Relaxed structures from a DFT study of Sc in place of Al paired with a vacancy of N at the 180° domain wall on (21-30) in wurtzite AlN

They can include metastable forms and reference structures, such as a clean host or a free molecule. Learned potentials proposed many of the starting structures, and made any amorphous part.

The defect with the wall at one place (Al107N107Sc, charge +1), relaxed in r2SCAN+rVV10:
215
Lattice="9.9454 0 0 0 8.2116 0 -0.0002 2.931 27.5021" pbc="T T T"
N 2.636 0.239 0.377
N 7.608 0.24 0.38
Al 4.55 0.252 0.391
Al 9.522 0.251 0.395
N 0.149 1.983 0.715
Al 2.064 1.969 0.725
N 5.121 1.983 0.716
Al 7.036 1.97 0.727
N 2.632 5.526 1.398
Al 4.552 5.529 1.413
N 7.605 5.526 1.399
Al 9.525 5.529 1.414
N 0.164 7.277 1.714
Al 2.049 7.271 1.71
N 5.136 7.277 1.712
Al 7.021 7.271 1.711
N 2.647 2.588 2.39
Al 4.537 2.587 2.391
N 7.62 2.588 2.391
Al 9.51 2.587 2.391
N 0.162 4.339 2.729
Al 2.052 4.344 2.726
N 5.134 4.339 2.728
Al 7.025 4.344 2.727
N 2.643 7.865 3.402
Al 4.539 7.867 3.411
N 7.616 7.865 3.403
Al 9.512 7.867 3.412
N 0.158 1.412 3.743
Al 2.055 1.41 3.746
N 5.13 1.413 3.743
Al 7.027 1.41 3.747
N 2.644 4.928 4.419
Al 4.541 4.928 4.424
N 7.617 4.928 4.419
Al 9.513 4.928 4.424
N 0.158 6.687 4.755
Al 2.057 6.688 4.755
N 5.131 6.687 4.755
Al 7.029 6.688 4.755
N 2.644 1.997 5.437
Al 4.543 1.996 5.438
N 7.617 1.997 5.438
Al 9.516 1.996 5.438
N 0.158 3.756 5.773
Al 2.054 3.756 5.769
N 5.131 3.756 5.773
Al 7.027 3.756 5.769
N 2.644 7.272 6.449
Al 4.541 7.274 6.446
N 7.617 7.272 6.449
Al 9.514 7.274 6.445
N 0.157 0.819 6.79
Al 2.054 0.817 6.783
N 5.13 0.82 6.791
Al 7.026 0.818 6.783
N 2.649 4.345 7.463
Al 4.539 4.34 7.467
N 7.621 4.345 7.464
Al 9.512 4.34 7.466
N 0.162 6.096 7.799
Al 2.052 6.098 7.801
N 5.134 6.096 7.801
Al 7.024 6.098 7.801
N 2.65 1.406 8.481
Al 4.536 1.413 8.484
N 7.623 1.407 8.48
Al 9.509 1.413 8.483
N 0.147 3.157 8.792
Al 2.067 3.155 8.78
N 5.119 3.158 8.794
Al 7.039 3.156 8.78
N 2.636 6.701 9.475
Al 4.551 6.715 9.466
N 7.608 6.703 9.474
Al 9.523 6.715 9.462
N 0.15 8.444 9.816
Al 2.065 8.432 9.804
N 5.122 8.445 9.817
Al 7.037 8.433 9.803
Al 0.25 3.765 10.56
N 2.164 3.754 10.567
Al 5.223 3.767 10.564
N 7.136 3.755 10.566
Al 2.738 5.484 10.897
N 4.652 5.498 10.904
Al 7.709 5.485 10.895
N 9.624 5.497 10.896
Al 0.249 9.042 11.587
N 2.168 9.04 11.591
Al 5.222 9.045 11.588
N 7.142 9.041 11.589
Al 2.753 2.574 11.883
N 4.64 2.582 11.904
Al 7.726 2.575 11.882
N 9.611 2.579 11.899
Al 0.27 6.102 12.548
N 2.159 6.103 12.578
Al 5.239 6.103 12.562
N 7.128 6.105 12.574
N 9.616 7.849 12.921
Al 2.754 7.858 12.903
N 4.644 7.856 12.922
Al 7.723 7.858 12.9
Al 0.266 3.167 13.579
N 2.162 3.167 13.594
Al 5.241 3.172 13.586
N 7.138 3.17 13.594
Al 2.756 4.924 13.917
N 4.65 4.93 13.932
Al 7.725 4.929 13.912
N 9.623 4.931 13.908
Al 0.273 8.439 14.595
N 2.164 8.441 14.617
Al 5.24 8.447 14.602
N 7.139 8.443 14.612
Al 2.756 1.993 14.933
N 4.652 1.994 14.947
Al 7.726 1.991 14.931
N 9.626 1.975 14.936
Al 0.28 5.507 15.575
N 2.174 5.511 15.626
Al 5.24 5.521 15.609
N 7.133 5.526 15.614
Al 2.755 7.27 15.955
N 4.651 7.279 15.972
Al 7.725 7.274 15.95
N 9.629 7.261 15.992
Al 0.28 2.573 16.604
N 2.175 2.582 16.643
Al 5.24 2.578 16.63
N 7.133 2.577 16.638
Al 7.712 4.333 16.93
N 9.595 4.307 16.872
Al 2.78 4.342 16.971
N 4.684 4.346 16.985
Al 0.273 7.928 17.638
Al 5.24 7.877 17.646
N 2.159 7.857 17.674
N 7.149 7.884 17.651
Al 2.76 9.633 18.001
N 4.652 9.625 18.001
Al 7.726 9.647 17.997
N 9.627 9.648 18.008
N 2.237 4.94 18.678
Al 5.261 4.93 18.676
N 7.235 4.949 18.679
Sc 0.172 5.009 18.688
Al 2.8 6.698 19.019
N 4.7 6.7 19.02
Al 7.631 6.75 19.029
Al 0.281 10.199 19.714
N 2.175 10.213 19.697
Al 5.24 10.204 19.697
N 7.134 10.203 19.694
Al 2.781 3.759 20.042
N 4.685 3.762 20.034
Al 7.712 3.735 20.075
N 9.595 3.69 20.123
N 2.162 7.274 20.699
Al 5.238 7.286 20.734
N 7.146 7.29 20.73
Al 0.277 7.322 20.768
Al 2.76 9.047 21.062
N 4.652 9.039 21.055
N 9.622 9.041 21.064
Al 7.724 9.055 21.07
N 2.174 4.339 21.728
Al 5.24 4.345 21.746
N 7.133 4.348 21.742
Al 0.279 4.322 21.773
N 9.627 6.096 22.046
Al 2.755 6.097 22.08
N 4.65 6.107 22.066
Al 7.724 6.099 22.084
N 2.163 9.621 22.746
Al 0.267 9.629 22.778
Al 5.237 9.626 22.763
N 7.137 9.628 22.752
Al 2.758 3.169 23.097
N 4.65 3.173 23.086
Al 7.725 3.174 23.106
N 9.622 3.17 23.111
Al 0.268 6.691 23.777
N 2.161 6.686 23.756
Al 5.238 6.691 23.774
N 7.138 6.688 23.76
Al 2.754 8.444 24.109
N 4.65 8.448 24.102
Al 7.724 8.447 24.111
N 9.621 8.444 24.102
Al 0.268 3.755 24.81
N 2.158 3.76 24.777
Al 5.237 3.757 24.796
N 7.127 3.762 24.782
Al 2.753 5.513 25.13
N 4.643 5.514 25.113
Al 7.723 5.514 25.133
N 9.615 5.513 25.111
Al 0.266 9.04 25.816
N 2.152 9.033 25.79
Al 5.239 9.041 25.813
N 7.125 9.034 25.793
Al 2.736 10.781 26.109
N 4.654 10.786 26.107
Al 7.706 10.783 26.113
N 9.627 10.783 26.114
Al 0.249 6.131 26.797
N 2.163 6.117 26.787
Al 5.222 6.131 26.796
N 7.137 6.118 26.79
Al 2.736 7.848 27.131
Al 7.707 7.849 27.133
N 4.649 7.861 27.128
N 9.621 7.86 27.129

The defect with the wall at one place (Al107N107Sc, charge +1), relaxed in r2SCAN+rVV10:
215
Lattice="9.9454 0 0 0 8.2116 0 -0.0002 2.931 27.5021" pbc="T T T"
N 2.648 0.236 0.373
Al 4.562 0.248 0.371
N 7.621 0.235 0.373
Al 9.535 0.247 0.367
N 0.161 1.978 0.702
Al 2.076 1.967 0.702
N 5.133 1.98 0.711
Al 7.047 1.965 0.704
N 2.643 5.523 1.396
Al 4.563 5.526 1.395
N 7.617 5.521 1.397
Al 9.537 5.524 1.394
N 0.174 7.272 1.705
Al 2.059 7.268 1.689
N 5.145 7.275 1.71
Al 7.032 7.267 1.69
N 2.657 2.587 2.381
Al 4.546 2.585 2.369
N 7.626 2.585 2.385
Al 9.515 2.583 2.355
N 0.169 4.33 2.728
Al 2.062 4.34 2.707
N 5.141 4.338 2.729
Al 7.032 4.34 2.709
N 2.647 7.863 3.401
Al 4.544 7.865 3.393
N 7.624 7.86 3.401
Al 9.519 7.86 3.385
N 0.163 1.412 3.715
Al 2.061 1.41 3.719
N 5.135 1.411 3.739
Al 7.03 1.405 3.724
N 2.647 4.924 4.419
Al 4.545 4.929 4.408
N 7.622 4.922 4.423
Al 9.513 4.92 4.402
N 0.16 6.668 4.743
Al 2.06 6.684 4.738
Al 7.03 6.686 4.74
N 5.134 6.688 4.753
N 2.652 2.007 5.421
Al 4.546 2.002 5.416
N 7.613 1.993 5.433
Al 9.506 1.988 5.382
N 0.157 3.743 5.798
Al 2.061 3.756 5.757
N 5.135 3.76 5.779
Al 7.031 3.752 5.761
N 2.653 7.27 6.444
Al 4.546 7.272 6.437
N 7.612 7.275 6.45
Al 9.506 7.266 6.411
N 0.191 0.788 6.678
Al 2.074 0.814 6.736
N 5.102 0.828 6.791
Al 7.007 0.823 6.777
Al 9.512 4.41 7.444
N 7.627 4.338 7.48
N 2.637 4.365 7.458
Al 4.546 4.359 7.452
N 0.16 6.129 7.814
Al 2.061 6.128 7.803
N 5.134 6.106 7.807
Al 7.026 6.115 7.807
N 2.551 1.431 8.486
Al 4.525 1.412 8.482
N 7.55 1.422 8.484
Sc 9.615 1.491 8.494
Al 2.155 3.231 8.836
N 5.087 3.182 8.826
Al 6.987 3.18 8.825
N 2.653 6.684 9.5
Al 4.547 6.686 9.503
N 7.611 6.695 9.503
Al 9.505 6.68 9.52
N 5.101 8.455 9.839
Al 7.006 8.453 9.848
N 0.192 8.382 9.93
Al 2.074 8.428 9.881
N 2.641 3.772 10.536
Al 4.549 3.768 10.54
N 7.625 3.756 10.504
Al 9.51 3.804 10.573
N 0.164 5.522 10.87
Al 2.062 5.537 10.876
N 5.134 5.521 10.861
Al 7.027 5.528 10.867
N 2.654 9.042 11.548
N 7.612 9.033 11.533
Al 4.546 9.038 11.551
Al 9.506 9.015 11.579
N 0.159 2.578 11.851
Al 2.062 2.581 11.89
N 5.136 2.589 11.872
Al 7.031 2.578 11.885
N 2.648 6.11 12.557
Al 4.548 6.108 12.568
N 7.623 6.103 12.551
Al 9.518 6.111 12.583
N 0.164 7.863 12.916
Al 2.061 7.868 12.911
N 5.136 7.866 12.892
Al 7.028 7.862 12.902
N 2.647 3.17 13.566
Al 4.547 3.173 13.579
N 7.625 3.168 13.561
Al 9.518 3.173 13.582
N 0.165 4.926 13.907
Al 2.062 4.928 13.916
N 5.136 4.929 13.907
Al 7.031 4.926 13.914
Al 4.548 8.45 14.601
Al 9.517 8.448 14.615
N 2.658 8.455 14.588
N 7.628 8.453 14.582
N 0.17 1.995 14.916
Al 2.062 1.996 14.938
N 5.143 1.995 14.918
Al 7.032 1.995 14.935
N 2.66 5.516 15.598
Al 4.546 5.523 15.618
N 7.633 5.514 15.595
Al 9.519 5.521 15.621
N 0.158 7.265 15.919
Al 2.078 7.265 15.918
N 5.131 7.267 15.913
Al 7.049 7.263 15.914
N 2.648 2.6 16.595
Al 4.563 2.612 16.601
N 7.621 2.599 16.592
Al 9.536 2.613 16.602
N 0.163 4.341 16.934
Al 2.077 4.331 16.938
N 5.136 4.342 16.933
Al 7.049 4.33 16.936
Al 0.263 7.875 17.702
N 2.177 7.864 17.687
Al 5.235 7.876 17.698
N 7.149 7.863 17.684
Al 2.749 9.594 18.034
N 4.664 9.607 18.023
Al 7.721 9.593 18.032
N 9.636 9.607 18.023
Al 0.26 4.941 18.721
N 2.18 4.939 18.707
Al 5.233 4.941 18.72
N 7.153 4.938 18.705
Al 2.764 6.684 19.018
N 4.65 6.69 19.02
Al 7.736 6.684 19.017
N 9.621 6.689 19.022
Al 0.275 10.211 19.699
N 2.165 10.213 19.699
Al 5.248 10.211 19.698
N 7.138 10.212 19.698
Al 2.76 3.757 20.034
N 4.651 3.752 20.036
Al 7.733 3.757 20.034
N 9.623 3.752 20.037
Al 0.273 7.279 20.719
N 2.169 7.277 20.71
Al 5.245 7.279 20.719
N 7.142 7.277 20.71
Al 2.757 9.035 21.055
N 4.655 9.037 21.051
Al 7.73 9.034 21.054
N 9.627 9.037 21.051
Al 0.272 4.34 21.732
N 2.168 4.341 21.727
Al 5.244 4.34 21.732
N 7.14 4.341 21.727
Al 2.756 6.101 22.063
N 4.654 6.1 22.063
Al 7.728 6.101 22.063
N 9.627 6.1 22.063
Al 0.269 9.62 22.746
N 2.168 9.621 22.746
Al 5.242 9.62 22.746
N 7.141 9.621 22.746
Al 2.758 3.169 23.077
N 4.654 3.168 23.082
Al 7.73 3.169 23.077
N 9.626 3.168 23.081
Al 0.271 6.687 23.754
N 2.168 6.685 23.757
Al 5.243 6.687 23.755
N 7.141 6.684 23.757
Al 2.759 8.442 24.091
N 4.655 8.444 24.099
Al 7.731 8.441 24.091
N 9.628 8.443 24.099
Al 0.273 3.752 24.774
N 2.164 3.758 24.772
Al 5.245 3.753 24.775
N 7.136 3.757 24.772
Al 2.761 5.511 25.109
N 4.651 5.509 25.11
Al 7.733 5.51 25.11
N 9.623 5.508 25.107
Al 0.276 9.037 25.792
N 2.162 9.031 25.789
Al 5.249 9.037 25.793
N 7.135 9.03 25.79
Al 2.746 10.78 26.089
N 4.666 10.782 26.103
Al 7.718 10.779 26.089
N 9.637 10.781 26.1
Al 0.262 6.128 26.771
N 2.177 6.115 26.782
Al 5.233 6.128 26.775
N 7.149 6.114 26.784
Al 2.748 7.846 27.112
Al 7.72 7.845 27.113
N 4.663 7.858 27.126
N 9.634 7.856 27.125

The defect with the wall at one place (Al107N107Sc, charge +1), relaxed in r2SCAN+rVV10:
215
Lattice="9.9454 0 0 0 8.2116 0 -0.0002 2.931 27.5021" pbc="T T T"
N 2.642 0.239 0.373
N 7.615 0.239 0.374
Al 4.556 0.25 0.379
Al 9.529 0.25 0.379
N 0.155 1.981 0.712
Al 2.07 1.969 0.714
N 5.127 1.981 0.713
Al 7.042 1.969 0.715
N 2.639 5.526 1.395
Al 4.559 5.527 1.401
N 7.611 5.526 1.396
Al 9.531 5.528 1.4
N 0.169 7.276 1.708
Al 2.055 7.27 1.698
N 5.142 7.276 1.709
Al 7.028 7.27 1.698
N 2.653 2.587 2.387
Al 4.543 2.585 2.379
N 7.626 2.587 2.388
Al 9.516 2.585 2.379
N 0.168 4.338 2.723
Al 2.059 4.343 2.713
N 5.14 4.338 2.725
Al 7.031 4.343 2.714
N 2.649 7.863 3.399
Al 4.546 7.865 3.399
N 7.622 7.863 3.4
Al 9.518 7.865 3.399
N 0.164 1.41 3.739
Al 2.061 1.409 3.734
N 5.136 1.411 3.74
Al 7.033 1.409 3.736
N 2.651 4.927 4.414
Al 4.547 4.927 4.412
N 7.623 4.928 4.415
Al 9.519 4.927 4.409
Al 2.062 6.686 4.744
Al 7.035 6.687 4.745
N 0.164 6.685 4.753
N 5.136 6.686 4.753
N 2.65 1.995 5.434
Al 4.549 1.995 5.427
N 7.623 1.995 5.435
Al 9.521 1.994 5.425
N 0.164 3.754 5.762
Al 2.06 3.755 5.754
N 5.137 3.755 5.769
Al 7.032 3.755 5.756
N 2.649 7.269 6.448
Al 4.547 7.273 6.437
N 7.622 7.27 6.45
Al 9.519 7.272 6.437
N 0.161 0.817 6.787
Al 2.058 0.815 6.77
N 5.137 0.819 6.788
Al 7.033 0.817 6.774
Al 9.516 4.337 7.444
N 2.656 4.346 7.455
Al 4.545 4.341 7.453
N 7.625 4.344 7.459
N 0.165 6.089 7.801
Al 2.056 6.095 7.792
N 5.139 6.096 7.803
Al 7.029 6.096 7.794
N 2.657 1.403 8.475
Al 4.541 1.411 8.473
N 7.628 1.407 8.484
Al 9.515 1.41 8.474
N 0.162 3.158 8.767
Al 2.083 3.153 8.762
N 5.116 3.159 8.791
Al 7.036 3.157 8.768
N 2.636 6.694 9.477
Al 4.55 6.714 9.461
N 7.618 6.699 9.479
Al 9.528 6.711 9.456
N 0.165 8.429 9.804
Al 2.079 8.43 9.793
N 5.121 8.444 9.815
Al 7.035 8.431 9.798
Al 0.26 3.763 10.52
N 2.172 3.753 10.562
Al 5.22 3.774 10.555
N 7.127 3.771 10.556
Al 2.739 5.483 10.898
N 4.651 5.505 10.913
Al 7.704 5.489 10.897
N 9.624 5.486 10.935
Al 0.26 9.038 11.559
N 2.177 9.044 11.586
Al 5.217 9.043 11.585
N 7.13 9.04 11.588
N 9.578 2.549 11.785
Al 7.709 2.569 11.84
Al 2.775 2.579 11.883
N 4.667 2.59 11.907
Al 0.272 6.178 12.549
N 2.148 6.102 12.594
Al 5.236 6.122 12.564
N 7.137 6.131 12.574
Al 2.755 7.877 12.918
N 4.64 7.863 12.925
Al 7.719 7.89 12.916
N 9.615 7.887 12.931
N 2.227 3.185 13.597
Al 5.259 3.176 13.598
N 7.231 3.193 13.597
Sc 0.164 3.256 13.606
Al 2.794 4.94 13.94
N 4.693 4.944 13.941
Al 7.628 4.993 13.951
Al 0.278 8.442 14.638
Al 5.235 8.446 14.621
N 7.128 8.444 14.616
N 2.17 8.454 14.617
N 9.591 1.934 15.04
Al 2.774 2.002 14.96
N 4.68 2.005 14.952
Al 7.707 1.978 14.992
N 2.156 5.516 15.618
Al 5.234 5.528 15.654
N 7.142 5.533 15.651
Al 0.271 5.564 15.686
Al 2.755 7.289 15.981
N 4.648 7.281 15.976
Al 7.72 7.298 15.991
N 9.618 7.283 15.984
N 2.171 2.582 16.648
Al 0.277 2.564 16.692
Al 5.237 2.587 16.666
N 7.13 2.59 16.662
Al 2.752 4.339 16.999
Al 7.721 4.341 17.004
N 9.625 4.339 16.966
N 4.647 4.35 16.986
Al 0.267 7.872 17.695
N 2.161 7.863 17.665
Al 5.237 7.868 17.681
N 7.135 7.871 17.671
Al 2.755 9.622 18.02
N 4.649 9.626 18.006
Al 7.722 9.628 18.028
N 9.62 9.623 18.03
Al 0.267 4.934 18.697
N 2.16 4.931 18.675
Al 5.237 4.934 18.694
N 7.137 4.933 18.68
Al 2.752 6.691 19.031
N 4.649 6.692 19.02
Al 7.722 6.693 19.034
N 9.62 6.688 19.02
Al 0.266 10.21 19.725
N 2.163 10.21 19.699
Al 5.235 10.211 19.712
N 7.132 10.213 19.705
Al 2.751 3.758 20.044
N 4.647 3.76 20.033
Al 7.721 3.759 20.048
N 9.62 3.759 20.031
Al 0.263 7.277 20.727
N 2.16 7.277 20.711
Al 5.236 7.278 20.725
N 7.133 7.278 20.714
Al 2.75 9.035 21.063
N 4.647 9.036 21.053
Al 7.721 9.037 21.066
N 9.619 9.034 21.059
Al 0.263 4.345 21.738
N 2.159 4.345 21.725
Al 5.235 4.345 21.737
N 7.133 4.346 21.728
Al 2.749 6.103 22.075
N 4.646 6.103 22.066
Al 7.721 6.103 22.077
N 9.618 6.102 22.067
N 2.16 9.623 22.747
N 7.132 9.623 22.749
Al 0.262 9.622 22.759
Al 5.234 9.623 22.756
Al 2.75 3.171 23.085
N 4.646 3.172 23.081
Al 7.722 3.171 23.087
N 9.619 3.171 23.08
Al 0.263 6.689 23.766
N 2.16 6.687 23.759
Al 5.235 6.689 23.765
N 7.133 6.687 23.761
Al 2.751 8.444 24.101
N 4.647 8.446 24.1
Al 7.723 8.445 24.102
N 9.619 8.446 24.102
Al 0.265 3.755 24.783
N 2.156 3.76 24.771
Al 5.237 3.755 24.783
N 7.128 3.76 24.773
Al 2.753 5.513 25.12
N 4.643 5.511 25.111
Al 7.726 5.513 25.121
N 9.615 5.511 25.111
Al 0.268 9.04 25.802
N 2.154 9.034 25.79
Al 5.241 9.04 25.802
N 7.126 9.034 25.791
Al 2.737 10.783 26.098
N 4.657 10.785 26.102
Al 7.71 10.783 26.098
N 9.63 10.785 26.102
Al 0.253 6.129 26.785
N 2.168 6.117 26.786
Al 5.226 6.129 26.785
N 7.141 6.117 26.787
Al 2.74 7.848 27.12
Al 7.712 7.848 27.121
N 4.654 7.859 27.124
N 9.626 7.859 27.124

The defect with the wall at one place (Al107N107Sc, charge +1), relaxed in r2SCAN+rVV10:
215
Lattice="9.9454 0 0 0 8.2116 0 -0.0002 2.931 27.5021" pbc="T T T"
N 2.641 0.239 0.374
N 7.614 0.239 0.374
Al 4.555 0.251 0.379
Al 9.528 0.251 0.379
N 0.154 1.982 0.712
Al 2.069 1.969 0.715
N 5.126 1.982 0.712
Al 7.041 1.969 0.714
N 2.638 5.525 1.396
Al 4.557 5.528 1.401
N 7.61 5.526 1.395
Al 9.53 5.528 1.401
N 0.168 7.276 1.709
Al 2.054 7.27 1.699
N 5.141 7.277 1.709
Al 7.027 7.27 1.698
N 2.651 2.588 2.387
Al 4.541 2.586 2.379
N 7.624 2.588 2.386
Al 9.514 2.586 2.378
N 0.166 4.339 2.724
Al 2.057 4.343 2.716
N 5.138 4.339 2.725
Al 7.029 4.344 2.714
N 2.647 7.863 3.401
Al 4.543 7.865 3.4
N 7.62 7.864 3.399
Al 9.517 7.865 3.4
N 0.162 1.411 3.737
Al 2.059 1.409 3.734
N 5.134 1.411 3.738
Al 7.031 1.409 3.733
N 2.648 4.928 4.417
Al 4.544 4.928 4.412
N 7.62 4.929 4.415
Al 9.517 4.928 4.409
Al 2.06 6.687 4.747
Al 7.032 6.688 4.744
N 0.161 6.686 4.755
N 5.133 6.688 4.755
N 2.648 1.995 5.432
Al 4.545 1.995 5.423
N 7.621 1.996 5.43
Al 9.518 1.994 5.422
N 0.162 3.753 5.762
Al 2.059 3.753 5.761
N 5.133 3.754 5.769
Al 7.03 3.755 5.756
Al 4.545 7.274 6.441
N 7.62 7.274 6.447
Al 9.518 7.272 6.441
N 2.646 7.272 6.453
N 0.16 0.82 6.784
Al 2.055 0.821 6.772
N 5.134 0.822 6.785
Al 7.03 0.822 6.771
Al 4.541 4.342 7.449
Al 9.515 4.339 7.438
N 2.646 4.337 7.464
N 7.618 4.34 7.456
N 0.158 6.092 7.807
Al 2.055 6.092 7.791
N 5.13 6.099 7.806
Al 7.026 6.097 7.782
N 2.649 1.409 8.476
Al 4.539 1.408 8.468
N 7.624 1.413 8.477
Al 9.517 1.402 8.47
N 0.167 3.164 8.796
Al 2.058 3.163 8.81
N 5.131 3.164 8.811
Al 7.017 3.166 8.793
N 2.646 6.673 9.506
Al 4.533 6.691 9.491
N 7.624 6.691 9.488
Al 9.507 6.689 9.487
N 0.16 8.421 9.798
Al 2.08 8.429 9.787
N 5.111 8.438 9.807
Al 7.032 8.437 9.784
Al 9.5 3.782 10.431
N 2.646 3.764 10.497
Al 4.564 3.788 10.475
N 7.59 3.783 10.471
Al 2.062 5.488 10.828
N 5.124 5.522 10.837
Al 7.033 5.512 10.8
N 0.137 5.501 10.857
Al 0.264 9.034 11.553
N 2.176 9.034 11.582
Al 5.218 9.042 11.575
N 7.125 9.032 11.578
N 9.592 2.53 11.815
Al 2.77 2.55 11.917
N 4.693 2.577 11.923
Al 7.688 2.55 11.87
N 2.145 6.103 12.627
Al 5.226 6.13 12.598
N 7.161 6.134 12.588
Al 0.229 6.164 12.607
Al 2.752 7.862 12.915
N 4.636 7.865 12.923
Al 7.724 7.887 12.909
N 9.612 7.893 12.932
N 2.232 3.182 13.601
Al 5.263 3.176 13.594
N 7.225 3.197 13.6
Sc 0.175 3.258 13.596
Al 2.796 4.939 13.935
N 4.689 4.94 13.941
Al 7.642 4.993 13.94
Al 0.28 8.448 14.636
N 7.13 8.448 14.611
N 2.173 8.456 14.617
Al 5.238 8.45 14.619
N 9.594 1.939 15.041
Al 2.779 1.999 14.965
N 4.683 2.007 14.954
Al 7.711 1.979 14.993
N 2.163 5.513 15.621
N 7.15 5.53 15.643
Al 5.241 5.526 15.653
Al 0.284 5.569 15.703
Al 2.76 7.289 15.979
N 4.653 7.28 15.973
Al 7.722 7.298 15.985
N 9.621 7.286 15.982
Al 0.28 2.566 16.691
N 2.174 2.582 16.65
Al 5.241 2.587 16.666
N 7.134 2.591 16.663
Al 2.758 4.338 17.001
Al 7.724 4.342 17.002
N 9.628 4.34 16.967
N 4.653 4.35 16.986
Al 0.27 7.874 17.695
N 2.165 7.863 17.663
Al 5.24 7.868 17.679
N 7.139 7.87 17.668
Al 2.759 9.621 18.02
N 4.652 9.625 18.006
Al 7.725 9.627 18.027
N 9.623 9.624 18.03
Al 0.27 4.934 18.7
N 2.163 4.931 18.676
Al 5.241 4.934 18.694
N 7.141 4.933 18.679
Al 2.755 6.691 19.031
N 4.652 6.692 19.019
Al 7.725 6.693 19.032
N 9.623 6.688 19.019
Al 0.269 10.21 19.725
N 2.165 10.21 19.7
Al 5.238 10.211 19.712
N 7.135 10.212 19.704
Al 2.754 3.758 20.046
N 4.65 3.76 20.033
Al 7.723 3.759 20.048
N 9.622 3.759 20.032
Al 0.265 7.277 20.727
N 2.163 7.277 20.711
Al 5.238 7.278 20.724
N 7.136 7.278 20.713
Al 2.753 9.035 21.064
N 4.649 9.036 21.053
Al 7.723 9.037 21.066
N 9.621 9.034 21.059
Al 0.265 4.345 21.739
N 2.161 4.345 21.726
Al 5.237 4.345 21.738
N 7.134 4.346 21.728
Al 2.751 6.103 22.075
N 4.648 6.103 22.065
Al 7.723 6.104 22.076
N 9.62 6.102 22.067
N 2.161 9.623 22.747
N 7.133 9.623 22.748
Al 0.263 9.622 22.76
Al 5.235 9.623 22.756
Al 2.751 3.171 23.086
N 4.647 3.172 23.08
Al 7.723 3.171 23.087
N 9.62 3.171 23.08
Al 0.264 6.689 23.766
N 2.161 6.687 23.759
Al 5.236 6.69 23.765
N 7.133 6.688 23.76
Al 2.752 8.444 24.102
N 4.647 8.447 24.1
Al 7.724 8.445 24.102
N 9.62 8.446 24.102
Al 0.265 3.755 24.784
N 2.156 3.76 24.772
Al 5.238 3.756 24.783
N 7.129 3.76 24.772
Al 2.753 5.513 25.12
N 4.643 5.511 25.111
Al 7.726 5.513 25.121
N 9.616 5.511 25.111
Al 0.268 9.04 25.803
N 2.154 9.034 25.79
Al 5.24 9.04 25.802
N 7.126 9.034 25.791
Al 2.737 10.783 26.098
N 4.657 10.785 26.103
Al 7.71 10.783 26.098
N 9.63 10.785 26.103
Al 0.253 6.129 26.785
N 2.168 6.117 26.786
Al 5.226 6.13 26.785
N 7.14 6.117 26.786
Al 2.739 7.848 27.121
Al 7.712 7.848 27.121
N 4.653 7.86 27.125
N 9.626 7.859 27.125
